Relaxed surfaces of IrRu3 (Pm-3m)

Miller indices refer to the conventional cell with roughly a = 3.8 Å. A slab's termination, or an adsorbate's site, needn't be the most stable one. Unless it was free, the lattice is the bulk crystal's, which may come from another functional.

A (111) slab (7 Ir and 21 Ru atoms), relaxed in r2SCAN:
28
Lattice="5.3712 0 0 2.6856 4.6516 0 0 0 27.5767" pbc="T T F"
Ir 0 0 7.281
Ru 2.686 0.051 7.275
Ru 1.387 2.3 7.275
Ru 3.984 2.3 7.275
Ru 1.347 0.778 9.373
Ru 4.024 0.778 9.373
Ru 2.686 3.096 9.373
Ir 5.371 3.101 9.407
Ir 2.686 1.551 11.584
Ru 5.371 1.554 11.598
Ru 4.031 3.875 11.598
Ru 6.711 3.875 11.598
Ir 0 0 13.788
Ru 2.686 0 13.788
Ru 1.343 2.326 13.788
Ru 4.028 2.326 13.788
Ru 1.345 0.777 15.978
Ru 4.026 0.777 15.978
Ru 2.686 3.098 15.978
Ir 5.371 3.101 15.993
Ir 2.686 1.551 18.17
Ru 5.371 1.556 18.204
Ru 4.033 3.874 18.204
Ru 6.709 3.874 18.204
Ir 0 0 20.296
Ru 4.073 2.351 20.302
Ru 6.67 2.351 20.302
Ru 5.371 4.601 20.302

A (311) slab (9 Ir and 27 Ru atoms), relaxed in r2SCAN:
36
Lattice="5.3712 0 0 2.6856 8.9072 0 0 0 23.5812" pbc="T T F"
Ru 2.686 0.054 7.37
Ir 5.372 0.062 7.369
Ru 4.037 4.465 7.361
Ru 6.706 4.466 7.361
Ru 1.371 2.013 8.336
Ru 4.001 2.014 8.334
Ru 2.685 6.439 8.336
Ir 5.372 6.46 8.36
Ir 2.686 4.03 9.515
Ru 5.371 4.054 9.495
Ru 4.03 8.471 9.49
Ru 6.714 8.47 9.49
Ru 2.685 1.64 10.635
Ru 4.019 6.092 10.647
Ru 6.723 6.093 10.647
Ir 5.371 1.639 10.652
Ru 1.343 3.644 11.791
Ru 4.028 3.644 11.791
Ru 2.686 8.097 11.791
Ir 5.371 8.097 11.791
Ru 1.334 1.195 12.934
Ru 4.038 1.195 12.934
Ir 2.686 5.648 12.929
Ru 5.371 5.648 12.946
Ru 2.685 3.234 14.086
Ir 5.371 3.258 14.066
Ru 4.028 7.725 14.091
Ru 6.713 7.724 14.091
Ir 2.685 0.828 15.221
Ru 5.372 0.849 15.245
Ru 4.056 5.274 15.247
Ru 6.686 5.275 15.246
Ru 1.351 2.822 16.22
Ru 4.019 2.823 16.22
Ir 2.685 7.226 16.213
Ru 5.371 7.234 16.211

A (110) slab (12 Ir and 36 Ru atoms), relaxed in r2SCAN:
48
Lattice="5.3712 0 0 0 7.596 0 0 0 30.5336" pbc="T T F"
Ru 1.373 5.697 7.36
Ru 3.998 5.697 7.36
Ir 0 3.832 8.629
Ru 2.686 3.865 8.603
Ru 2.686 7.529 8.603
Ir 0 7.562 8.629
Ru 1.331 1.899 9.837
Ru 4.04 1.899 9.837
Ru 1.361 5.697 9.841
Ru 4.01 5.697 9.841
Ru 0 0.017 11.267
Ir 2.686 0 11.262
Ru 0 3.781 11.267
Ir 2.686 3.798 11.262
Ru 1.346 1.899 12.568
Ru 4.025 1.899 12.568
Ru 1.341 5.697 12.591
Ru 4.031 5.697 12.591
Ru 2.686 0 13.913
Ir 0 3.8 13.916
Ru 2.686 3.798 13.913
Ir 0 7.594 13.916
Ru 1.347 1.899 15.257
Ru 4.024 1.899 15.257
Ru 1.338 5.697 15.277
Ru 4.033 5.697 15.277
Ru 0 0 16.621
Ir 2.686 0.002 16.618
Ru 0 3.798 16.621
Ir 2.686 3.796 16.618
Ru 1.345 1.899 17.943
Ru 4.026 1.899 17.943
Ru 1.34 5.697 17.966
Ru 4.032 5.697 17.966
Ir 0 0 19.272
Ir 0 3.798 19.272
Ru 2.686 3.815 19.267
Ru 2.686 7.579 19.267
Ru 1.325 1.899 20.692
Ru 4.046 1.899 20.692
Ru 1.354 5.697 20.697
Ru 4.017 5.697 20.697
Ir 2.686 0.034 21.905
Ru 0 0.067 21.93
Ru 0 3.731 21.93
Ir 2.686 3.764 21.905
Ru 1.312 1.899 23.174
Ru 4.059 1.899 23.174

A (221) slab (18 Ir and 54 Ru atoms), relaxed in r2SCAN:
72
Lattice="5.3712 0 0 0 16.1136 0 0 0 25.8141" pbc="T T F"
Ru 1.312 1.284 7.354
Ru 4.059 1.284 7.354
Ir 2.686 15.246 7.936
Ru 0 15.304 7.923
Ir 0 7.098 7.954
Ru 2.686 7.104 7.967
Ru 1.318 4.952 8.558
Ru 4.053 4.952 8.558
Ru 1.38 12.98 8.551
Ru 3.991 12.98 8.551
Ru 0 2.689 9.041
Ir 2.686 2.72 9.1
Ir 0 10.763 9.173
Ru 2.686 10.796 9.152
Ru 1.337 0.454 9.735
Ru 4.034 0.454 9.735
Ru 1.341 8.525 9.675
Ru 4.031 8.525 9.675
Ru 0 6.24 10.343
Ir 2.686 6.248 10.361
Ir 0 14.323 10.395
Ru 2.686 14.3 10.366
Ru 1.345 4.015 11.041
Ru 4.026 4.015 11.041
Ru 1.353 12.073 10.965
Ru 4.019 12.073 10.965
Ir 0 1.783 11.646
Ir 2.686 9.821 11.638
Ru 2.686 1.799 11.669
Ru 0 9.834 11.661
Ru 1.341 7.616 12.265
Ru 4.03 7.616 12.265
Ru 1.342 15.658 12.299
Ru 4.03 15.658 12.299
Ir 0 5.371 12.907
Ru 2.686 5.371 12.907
Ru 0 13.428 12.907
Ir 2.686 13.428 12.907
Ru 1.341 3.126 13.549
Ru 4.03 3.126 13.549
Ru 1.342 11.198 13.515
Ru 4.03 11.198 13.515
Ru 2.686 8.944 14.145
Ru 0 0.908 14.153
Ir 2.686 0.921 14.176
Ir 0 8.96 14.168
Ru 1.345 6.728 14.773
Ru 4.026 6.728 14.773
Ru 1.353 14.784 14.849
Ru 4.019 14.784 14.849
Ir 0 12.533 15.419
Ru 2.686 12.556 15.448
Ru 0 4.502 15.472
Ir 2.686 4.495 15.453
Ru 1.341 2.217 16.139
Ru 4.031 2.217 16.139
Ru 1.337 10.289 16.079
Ru 4.034 10.289 16.079
Ir 0 16.093 16.641
Ir 2.686 8.023 16.714
Ru 2.686 16.06 16.662
Ru 0 8.053 16.773
Ru 1.318 5.791 17.256
Ru 4.053 5.791 17.256
Ru 1.38 13.876 17.263
Ru 3.991 13.876 17.263
Ru 2.686 3.638 17.847
Ir 0 3.644 17.86
Ru 0 11.552 17.891
Ir 2.686 11.61 17.878
Ru 1.312 9.459 18.46
Ru 4.059 9.459 18.46

A (221) slab (9 Ir and 27 Ru atoms), relaxed in r2SCAN with the first 16 atoms held:
36
Lattice="5.3712 0 0 2.6856 8.0568 0 0 0 25.1811" pbc="T T F"
Ir 2.686 6.266 10.375
Ru 5.371 6.266 10.375
Ru 1.343 4.028 11.008
Ru 4.028 4.028 11.008
Ru 2.686 1.79 11.641
Ir 5.371 1.79 11.641
Ru 4.028 7.609 12.274
Ru 6.714 7.609 12.274
Ru 2.686 5.371 12.907
Ir 5.371 5.371 12.907
Ru 1.343 3.133 13.54
Ru 4.028 3.133 13.54
Ir 2.686 0.895 14.173
Ru 5.371 0.895 14.173
Ru 4.028 6.714 14.806
Ru 6.714 6.714 14.806
Ru 1.312 1.295 7.344
Ru 4.059 1.295 7.344
Ir 5.371 7.198 7.933
Ru 2.686 7.254 7.92
Ru 4.066 4.941 8.548
Ru 6.677 4.941 8.548
Ru 5.371 2.734 9.033
Ir 2.686 2.732 9.092
Ru 1.336 0.458 9.725
Ru 4.035 0.458 9.725
Ir 2.686 4.464 15.434
Ru 5.371 4.473 15.447
Ru 1.34 2.191 16.121
Ru 4.031 2.191 16.121
Ir 2.686 8.014 16.637
Ru 5.371 8.017 16.639
Ru 4.047 5.774 17.244
Ru 6.695 5.774 17.244
Ru 2.686 3.622 17.844
Ir 5.371 3.628 17.844

A (211) slab (14 Ir and 42 Ru atoms), relaxed in r2SCAN:
56
Lattice="5.3712 0 0 0 13.1567 0 0 0 25.2738" pbc="T T F"
Ru 1.334 0.028 7.364
Ru 4.037 0.028 7.364
Ir 0 2.15 8.067
Ru 2.686 2.148 8.069
Ir 0 8.881 8.121
Ru 2.686 8.859 8.121
Ru 1.367 4.36 8.822
Ru 4.004 4.36 8.822
Ru 1.374 10.955 8.766
Ru 3.998 10.955 8.766
Ru 0 0.017 9.55
Ru 0 6.572 9.527
Ir 2.686 6.561 9.527
Ir 2.686 0.003 9.568
Ru 1.353 2.217 10.308
Ru 4.019 2.217 10.308
Ru 1.348 8.744 10.3
Ru 4.023 8.744 10.3
Ru 2.686 4.376 11.043
Ir 0 4.382 11.07
Ir 0 10.982 11.099
Ru 2.686 10.981 11.078
Ru 1.33 6.6 11.834
Ru 4.041 6.6 11.834
Ru 1.344 13.145 11.888
Ru 4.027 13.145 11.888
Ru 0 2.193 12.637
Ir 2.686 2.193 12.637
Ru 0 8.771 12.637
Ir 2.686 8.771 12.637
Ru 1.344 4.397 13.386
Ru 4.027 4.397 13.386
Ru 1.33 10.942 13.44
Ru 4.041 10.942 13.44
Ir 0 0.004 14.204
Ru 2.686 0.01 14.231
Ir 0 6.56 14.175
Ru 2.686 6.562 14.195
Ru 1.353 2.168 14.966
Ru 4.019 2.168 14.966
Ru 1.348 8.799 14.973
Ru 4.023 8.799 14.973
Ru 0 4.369 15.724
Ir 2.686 4.383 15.705
Ru 0 10.97 15.747
Ir 2.686 10.982 15.746
Ru 1.367 0.026 16.452
Ru 4.004 0.026 16.452
Ru 1.374 6.587 16.507
Ru 3.998 6.587 16.507
Ir 0 2.236 17.206
Ru 2.686 2.237 17.205
Ir 0 8.662 17.152
Ru 2.686 8.683 17.153
Ru 1.334 4.357 17.91
Ru 4.037 4.357 17.91

A (211) slab (7 Ir and 21 Ru atoms), relaxed in r2SCAN with the first 12 atoms held:
28
Lattice="5.3712 0 0 0 6.5784 0 0 0 24.4985" pbc="T T F"
Ru 1.343 2.193 10.311
Ru 4.028 2.193 10.311
Ir 0 4.386 11.086
Ru 2.686 4.386 11.086
Ru 1.343 0 11.862
Ru 4.028 0 11.862
Ru 0 2.193 12.637
Ir 2.686 2.193 12.637
Ru 1.343 4.386 13.412
Ru 4.028 4.386 13.412
Ir 0 0 14.187
Ru 2.686 0 14.187
Ru 1.341 0.047 7.334
Ru 4.03 0.047 7.334
Ir 0 2.164 8.071
Ru 2.686 2.153 8.078
Ru 1.36 4.377 8.763
Ru 4.011 4.377 8.763
Ru 0 6.57 9.503
Ir 2.686 6.565 9.532
Ru 1.353 2.195 14.997
Ru 4.018 2.195 14.997
Ru 0 4.372 15.704
Ir 2.686 4.396 15.71
Ru 1.383 0.046 16.429
Ru 3.989 0.046 16.429
Ir 0 2.104 17.17
Ru 2.686 2.128 17.173
